Relaxed surfaces of CdHf2N3 (Pnma)

Miller indices refer to the conventional cell with roughly a = 6.5 Å, b = 4.6 Å, c = 9.7 Å. A slab's termination, or an adsorbate's site, needn't be the most stable one. Unless it was free, the lattice is the bulk crystal's, which may come from another functional.

A (010) slab with O added as an adsorbate (8 Cd, 16 Hf, 24 N and 1 O atoms), relaxed in RPBE with the first 24 atoms held:
49
Lattice="6.6704 0 0 0 9.866 0 0 0 21.9193" pbc="T T F"
Cd 0.552 7.158 4.11
Cd 3.887 7.641 4.11
N 1.116 1.103 5.97
N 4.451 3.83 5.97
Hf 5.668 5.494 6.195
Hf 2.333 9.305 6.195
Hf 5.921 2.269 6.393
Hf 2.586 2.664 6.393
N 4.315 7.015 6.373
N 0.979 7.784 6.373
N 4.022 0.979 6.482
N 0.686 3.954 6.482
Hf 4.093 7.258 8.324
Hf 0.757 7.541 8.324
Hf 4.328 0.625 8.517
Cd 0.906 0.841 8.516
N 5.803 2.238 8.477
N 2.468 2.695 8.477
Cd 4.241 4.092 8.516
Hf 0.993 4.308 8.517
N 5.957 5.827 8.493
N 2.622 8.972 8.493
N 2.287 5.928 8.604
N 5.622 8.871 8.604
N 1.041 0.996 10.816
N 4.378 3.939 10.821
N 4.05 0.899 10.941
N 0.701 4.019 10.859
Hf 5.693 5.542 10.91
Cd 2.411 5.757 10.93
N 4.203 7.157 10.944
N 0.871 7.627 10.944
Cd 5.755 9.009 10.897
Hf 2.325 9.246 10.893
Hf 5.913 2.338 11.088
Hf 2.548 2.635 11.093
N 2.646 8.917 12.936
N 5.707 2.103 13.05
N 2.394 2.828 13.045
N 5.99 5.913 12.952
Hf 4.079 7.209 13.019
Hf 0.75 7.594 13.025
Hf 4.31 0.579 13.175
Hf 0.975 4.371 13.415
N 5.542 8.795 13.424
N 2.231 6.067 13.463
Cd 2.69 2.627 15.296
Cd 5.466 2.679 15.257
O 0.685 3.783 15.318

A (010) slab (8 Cd, 16 Hf and 24 N atoms), relaxed in RPBE with the first 24 atoms held:
48
Lattice="6.6704 0 0 0 9.866 0 0 0 21.9193" pbc="T T F"
Cd 0.552 7.158 4.11
Cd 3.887 7.641 4.11
N 1.116 1.103 5.97
N 4.451 3.83 5.97
Hf 5.668 5.494 6.195
Hf 2.333 9.305 6.195
Hf 5.921 2.269 6.393
Hf 2.586 2.664 6.393
N 4.315 7.015 6.373
N 0.979 7.784 6.373
N 4.022 0.979 6.482
N 0.686 3.954 6.482
Hf 4.093 7.258 8.324
Hf 0.757 7.541 8.324
Hf 4.328 0.625 8.517
Cd 0.906 0.841 8.516
N 5.803 2.238 8.477
N 2.468 2.695 8.477
Cd 4.241 4.092 8.516
Hf 0.993 4.308 8.517
N 5.957 5.827 8.493
N 2.622 8.972 8.493
N 2.287 5.928 8.604
N 5.622 8.871 8.604
N 1.047 0.996 10.816
N 4.38 3.938 10.816
N 4.047 0.894 10.928
N 0.711 4.039 10.925
Hf 5.674 5.556 10.902
Cd 2.426 5.774 10.904
N 4.201 7.17 10.943
N 0.868 7.629 10.943
Cd 5.762 9.024 10.903
Hf 2.34 9.243 10.902
Hf 5.911 2.324 11.097
Hf 2.575 2.61 11.1
N 5.982 5.912 12.937
N 2.647 8.888 12.937
N 5.688 2.083 13.046
N 2.35 2.852 13.049
Hf 4.083 7.201 13.027
Hf 0.749 7.599 13.027
Hf 4.337 0.559 13.226
Hf 0.996 4.376 13.228
N 5.552 8.762 13.45
N 2.216 6.037 13.452
Cd 2.775 2.219 15.303
Cd 6.108 2.709 15.31
